Relaxed structures from a DFT study of these cases:
- Al on Si's site in PtSi (Pnma)
- Al on Pt's site in PtSi (Pnma)

They can include metastable forms and reference structures, such as a clean host or a free molecule. Learned potentials proposed many of the starting structures, and made any amorphous part.

A periodic cell (AlPt96Si95), relaxed in PBEsol:
192
Lattice="-11.1608 10.8233 0 11.1608 10.8233 0 0 -10.8233 -11.8373" pbc="T T T"
Si -0.995 6.31 -11.355
Si -0.995 9.925 -11.355
Si -0.988 -8.119 -11.337
Si -0.99 -4.51 -11.339
Si 4.594 -4.506 -11.342
Si -6.574 -0.904 -11.339
Si -0.99 -0.902 -11.339
Si 4.594 -0.905 -11.342
Si -6.573 2.705 -11.338
Si -0.988 2.707 -11.337
Si 4.588 2.706 -11.338
Si 4.586 6.315 -11.339
Pt -2.805 -6.304 -10.7
Pt 2.775 -6.313 -10.7
Pt -2.805 -2.706 -10.701
Pt 2.778 -2.706 -10.701
Pt -8.384 0.904 -10.7
Pt -2.805 0.893 -10.7
Pt 2.775 0.902 -10.7
Pt 8.354 0.935 -10.678
Pt -2.807 4.477 -10.678
Pt 2.777 4.508 -10.7
Pt -2.804 8.117 -10.711
Pt 2.762 8.117 -10.708
Pt -0.015 -6.316 -10.016
Pt -5.599 -2.706 -10.015
Pt -0.016 -2.706 -10.017
Pt 5.573 -2.706 -10.02
Pt -5.596 0.902 -10.014
Pt -0.015 0.904 -10.016
Pt 5.561 0.9 -10.014
Pt -5.6 4.512 -10.014
Pt -0.013 4.516 -10.014
Pt 5.565 4.51 -10.014
Pt -0.022 8.117 -10.024
Pt -0.013 11.719 -10.014
Si -3.78 -4.507 -9.375
Si 1.799 -4.509 -9.377
Si -3.78 -0.905 -9.375
Si 1.799 -0.903 -9.377
Si 7.384 -0.898 -9.383
Si -9.362 2.706 -9.375
Si -3.783 2.689 -9.366
Si 1.799 2.705 -9.375
Si 7.377 2.723 -9.366
Si -3.777 6.309 -9.383
Si 1.795 6.315 -9.38
Si 1.795 9.92 -9.38
Si -1.798 -2.706 -8.377
Si 3.787 -2.706 -8.384
Si -7.381 0.901 -8.378
Si -1.797 0.903 -8.378
Si 3.779 0.903 -8.378
Si -7.382 4.509 -8.378
Si -1.799 4.505 -8.376
Si 3.78 4.51 -8.378
Si 9.364 4.509 -8.378
Si -1.8 8.117 -8.385
Si 3.776 8.117 -8.385
Si -1.799 11.73 -8.376
Pt 0.015 -4.508 -7.743
Pt -5.567 -0.902 -7.743
Pt 0.015 -0.903 -7.743
Pt 5.599 -0.903 -7.745
Pt -5.568 2.705 -7.739
Pt 0.015 2.707 -7.741
Pt 5.593 2.707 -7.739
Pt -5.562 6.315 -7.745
Pt 0.014 6.316 -7.743
Pt 5.594 6.313 -7.743
Pt 0.014 9.919 -7.743
Pt 0.015 13.528 -7.741
Pt -2.774 -0.898 -7.059
Pt 2.806 -0.903 -7.059
Pt -8.356 2.706 -7.054
Pt 2.805 2.706 -7.054
Pt -8.355 6.315 -7.059
Pt -2.774 6.314 -7.057
Pt 2.804 6.315 -7.057
Pt 8.387 6.31 -7.059
Pt -2.774 9.921 -7.057
Pt 2.804 9.92 -7.057
Pt -2.777 2.704 -7.049
Pt 8.383 2.708 -7.049
Si 0.998 -2.706 -6.422
Si -4.589 0.9 -6.414
Si 0.988 0.899 -6.418
Si 6.572 0.902 -6.419
Si -10.173 4.513 -6.418
Si -4.589 4.51 -6.419
Si 0.991 4.511 -6.418
Si 6.571 4.512 -6.414
Si -4.586 8.117 -6.421
Si 0.99 8.117 -6.418
Si 6.569 8.117 -6.419
Si 0.991 11.724 -6.418
Si -0.998 -0.916 -5.407
Si -6.57 2.702 -5.416
Si -0.99 2.704 -5.42
Si 4.59 2.71 -5.416
Si -6.568 6.311 -5.425
Si -0.991 6.314 -5.421
Si 4.591 6.316 -5.421
Si 10.162 6.328 -5.407
Si -6.568 9.924 -5.425
Si -0.991 9.921 -5.421
Si 4.591 9.919 -5.421
Si -0.99 13.531 -5.42
Pt -2.805 0.903 -4.78
Pt 2.776 0.9 -4.785
Pt -8.385 4.512 -4.785
Pt -2.806 4.51 -4.781
Pt 2.776 4.51 -4.782
Pt 8.356 4.509 -4.78
Pt -8.363 8.117 -4.788
Pt -2.805 8.117 -4.783
Pt 2.775 8.117 -4.782
Pt 8.359 8.117 -4.804
Pt -2.806 11.725 -4.781
Pt 2.776 11.725 -4.782
Pt 0.026 -2.706 -4.117
Pt -0.014 0.902 -4.099
Pt -5.595 4.51 -4.097
Pt -0.016 4.51 -4.098
Pt 5.569 4.516 -4.096
Pt -5.592 8.117 -4.098
Pt -0.014 8.117 -4.097
Pt 5.566 8.117 -4.1
Pt -5.595 11.725 -4.097
Pt -0.016 11.725 -4.098
Pt 5.569 11.719 -4.096
Pt -0.014 15.333 -4.099
Si 1.801 -0.906 -3.464
Si -3.781 2.705 -3.457
Si 1.8 2.705 -3.459
Si -9.36 6.318 -3.464
Si -3.782 6.314 -3.458
Si 1.8 6.314 -3.458
Si -3.782 9.921 -3.458
Si 1.8 9.921 -3.458
Si -3.781 13.53 -3.457
Si 1.8 13.53 -3.459
Si 7.404 6.327 -3.442
Si 7.404 9.908 -3.442
Si -1.794 0.904 -2.464
Si -1.799 4.512 -2.461
Si 3.784 4.51 -2.462
Si -7.377 8.117 -2.461
Si -1.799 8.117 -2.462
Si 3.785 8.117 -2.462
Si -7.382 11.726 -2.464
Si -1.799 11.723 -2.461
Si 3.784 11.724 -2.462
Si -1.794 15.331 -2.464
Si 3.779 15.332 -2.464
Al 9.357 8.117 -2.413
Pt 0.027 -0.885 -1.823
Pt 0.014 2.708 -1.824
Pt -5.566 6.315 -1.823
Pt 0.016 6.314 -1.823
Pt 5.588 6.315 -1.827
Pt -5.566 9.92 -1.823
Pt 0.016 9.921 -1.823
Pt 5.588 9.92 -1.827
Pt -5.565 13.528 -1.824
Pt 0.014 13.527 -1.824
Pt 5.596 13.53 -1.824
Pt 0.027 17.12 -1.823
Pt -2.773 2.715 -1.136
Pt 2.804 2.708 -1.138
Pt -2.775 6.316 -1.138
Pt 2.805 6.314 -1.136
Pt -8.353 9.924 -1.141
Pt -2.775 9.919 -1.138
Pt 2.805 9.921 -1.136
Pt 8.359 10.001 -1.106
Pt -2.773 13.52 -1.136
Pt 2.804 13.527 -1.138
Pt -2.802 17.057 -1.106
Pt 2.808 17.134 -1.141
Si 0.993 0.91 -0.493
Si -4.59 4.511 -0.498
Si 0.992 4.511 -0.499
Si -4.591 8.117 -0.497
Si 0.992 8.117 -0.498
Si 6.594 8.117 -0.518
Si -4.59 11.724 -0.498
Si 0.992 11.724 -0.499
Si 6.559 11.735 -0.489
Si -4.601 15.323 -0.489
Si 0.993 15.325 -0.493
Si 0.977 18.941 -0.516

A periodic cell (AlPt95Si96), relaxed in PBEsol:
192
Lattice="-11.1608 10.8233 0 11.1608 10.8233 0 0 -10.8233 -11.8373" pbc="T T T"
Si -0.991 -8.118 -11.339
Si -0.985 -4.51 -11.343
Si 4.591 -4.502 -11.337
Si -6.575 -0.9 -11.346
Si -0.985 -0.902 -11.343
Si 4.591 -0.91 -11.337
Si -6.572 2.711 -11.342
Si -0.991 2.706 -11.339
Si 4.589 2.701 -11.342
Si -0.982 6.319 -11.341
Si 4.585 6.311 -11.346
Si -0.982 9.916 -11.341
Pt -2.807 -6.303 -10.713
Pt 2.777 -6.322 -10.707
Pt -2.809 -2.706 -10.691
Pt 2.779 -2.706 -10.702
Pt -8.39 0.894 -10.705
Pt -2.807 0.891 -10.713
Pt 2.777 0.91 -10.707
Pt 8.353 0.931 -10.676
Pt -2.808 4.48 -10.676
Pt 2.771 4.517 -10.705
Pt -2.805 8.117 -10.675
Pt 2.766 8.117 -10.708
Pt -0.014 -6.32 -10.018
Pt -5.606 -2.706 -10.022
Pt -0.008 -2.706 -10.021
Pt 5.565 -2.706 -10.004
Pt -5.599 0.912 -10.021
Pt -0.014 0.909 -10.018
Pt 5.563 0.888 -10.02
Pt -5.598 4.523 -10.02
Pt -0.016 4.518 -10.022
Pt 5.562 4.499 -10.021
Pt -0.013 8.117 -10.019
Pt -0.016 11.717 -10.022
Si -3.776 -4.515 -9.373
Si 1.814 -4.514 -9.381
Si -3.776 -0.897 -9.373
Si 1.814 -0.897 -9.381
Si 7.387 -0.893 -9.367
Si -9.366 2.701 -9.383
Si -3.785 2.688 -9.374
Si 1.795 2.711 -9.383
Si 7.376 2.723 -9.374
Si -3.774 6.304 -9.367
Si 1.797 6.316 -9.376
Si 1.797 9.919 -9.376
Si -1.79 -2.706 -8.383
Si 3.782 -2.706 -8.372
Si -7.386 0.901 -8.387
Si -1.808 0.893 -8.389
Si 3.784 0.901 -8.381
Si -7.376 4.511 -8.381
Si -1.8 4.501 -8.372
Si 3.775 4.51 -8.387
Si 9.353 4.518 -8.389
Si -1.796 8.117 -8.37
Si 3.775 8.117 -8.386
Si -1.8 11.734 -8.372
Pt 0.017 -4.52 -7.764
Pt -5.576 -0.88 -7.761
Pt 0.017 -0.891 -7.764
Pt 5.585 6.291 -7.761
Pt 5.6 -0.902 -7.737
Pt -5.566 2.714 -7.74
Pt 0.014 2.716 -7.743
Pt 5.595 2.698 -7.74
Pt -5.56 6.314 -7.737
Pt 0.012 6.317 -7.742
Pt 0.012 9.917 -7.742
Pt 0.014 13.519 -7.743
Pt 2.811 -0.899 -7.052
Pt -8.354 2.704 -7.06
Pt -2.777 2.686 -7.051
Pt 2.807 2.708 -7.06
Pt 8.384 2.726 -7.051
Pt -8.35 6.311 -7.052
Pt 2.801 6.316 -7.054
Pt 2.801 9.919 -7.054
Pt -2.778 -0.941 -7.033
Pt -2.773 6.309 -7.045
Pt 8.382 6.352 -7.033
Pt -2.773 9.926 -7.045
Si 6.52 8.117 -6.483
Si 0.979 -2.706 -6.436
Si -4.591 0.903 -6.408
Si 1.006 0.915 -6.426
Si 6.573 0.903 -6.414
Si -10.155 4.497 -6.426
Si -4.587 4.509 -6.414
Si 0.989 4.515 -6.415
Si 6.57 4.509 -6.408
Si -4.592 8.117 -6.409
Si 0.999 8.117 -6.414
Si 0.989 11.72 -6.415
Si -0.922 -0.798 -5.471
Si 10.239 6.21 -5.471
Si -6.569 2.703 -5.42
Si -0.999 2.723 -5.42
Si 4.592 2.709 -5.42
Si -6.572 6.314 -5.413
Si -0.988 6.317 -5.416
Si 4.595 6.302 -5.424
Si -6.572 9.921 -5.413
Si -0.988 9.918 -5.416
Si 4.595 9.933 -5.424
Si -0.999 13.512 -5.42
Al 8.445 8.117 -4.896
Pt -2.798 0.866 -4.776
Pt 2.788 0.899 -4.784
Pt -8.373 4.513 -4.784
Pt -2.807 4.498 -4.779
Pt 2.777 4.508 -4.787
Pt 8.363 4.546 -4.776
Pt -8.441 8.117 -4.771
Pt -2.804 8.117 -4.779
Pt 2.797 8.117 -4.775
Pt -2.807 11.737 -4.779
Pt 2.777 11.727 -4.787
Pt -0.165 -2.706 -4.173
Pt 5.638 8.117 -4.176
Pt -0.003 0.949 -4.09
Pt -5.59 4.503 -4.094
Pt -0.014 4.521 -4.09
Pt 5.568 4.5 -4.091
Pt -5.61 8.117 -4.095
Pt -0.004 8.117 -4.095
Pt -5.59 11.732 -4.094
Pt -0.014 11.714 -4.09
Pt 5.568 11.735 -4.091
Pt -0.003 15.286 -4.09
Si 1.781 -0.898 -3.463
Si -3.776 2.685 -3.46
Si 1.81 2.709 -3.457
Si -9.38 6.31 -3.463
Si -3.781 6.314 -3.458
Si 1.806 6.313 -3.459
Si -3.781 9.921 -3.458
Si 1.806 9.921 -3.459
Si -3.776 13.55 -3.46
Si 1.81 13.526 -3.457
Si 7.413 6.344 -3.415
Si 7.413 9.891 -3.415
Si -1.805 0.903 -2.454
Si -1.801 4.514 -2.46
Si 3.783 4.507 -2.462
Si -7.396 8.117 -2.464
Si -1.796 8.117 -2.464
Si 3.811 8.117 -2.485
Si 9.253 8.117 -2.479
Si -7.381 11.718 -2.463
Si -1.801 11.721 -2.46
Si 3.783 11.728 -2.462
Si -1.805 15.332 -2.454
Si 3.78 15.34 -2.463
Pt -0.017 -0.911 -1.856
Pt -0.017 17.146 -1.856
Pt 0.018 2.709 -1.818
Pt -5.567 6.312 -1.825
Pt 0.022 6.314 -1.822
Pt 5.602 6.331 -1.829
Pt -5.567 9.923 -1.825
Pt 0.022 9.921 -1.822
Pt 5.602 9.904 -1.829
Pt -5.567 13.54 -1.821
Pt 0.018 13.526 -1.818
Pt 5.594 13.518 -1.821
Pt -2.774 2.717 -1.138
Pt 2.803 2.698 -1.141
Pt -2.774 6.321 -1.137
Pt 2.822 6.318 -1.143
Pt -8.372 9.922 -1.139
Pt -2.774 9.914 -1.137
Pt 2.822 9.917 -1.143
Pt 8.374 9.942 -1.076
Pt -2.774 13.518 -1.138
Pt 2.803 13.537 -1.141
Pt -2.787 17.116 -1.076
Pt 2.789 17.136 -1.139
Si 0.983 0.885 -0.511
Si -4.594 4.509 -0.505
Si 0.993 4.511 -0.499
Si -4.592 8.117 -0.501
Si 1.002 8.117 -0.506
Si 6.571 8.117 -0.474
Si -4.594 11.726 -0.505
Si 0.993 11.724 -0.499
Si 6.578 11.722 -0.497
Si -4.583 15.336 -0.497
Si 0.983 15.35 -0.511
Si 0.976 18.941 -0.519
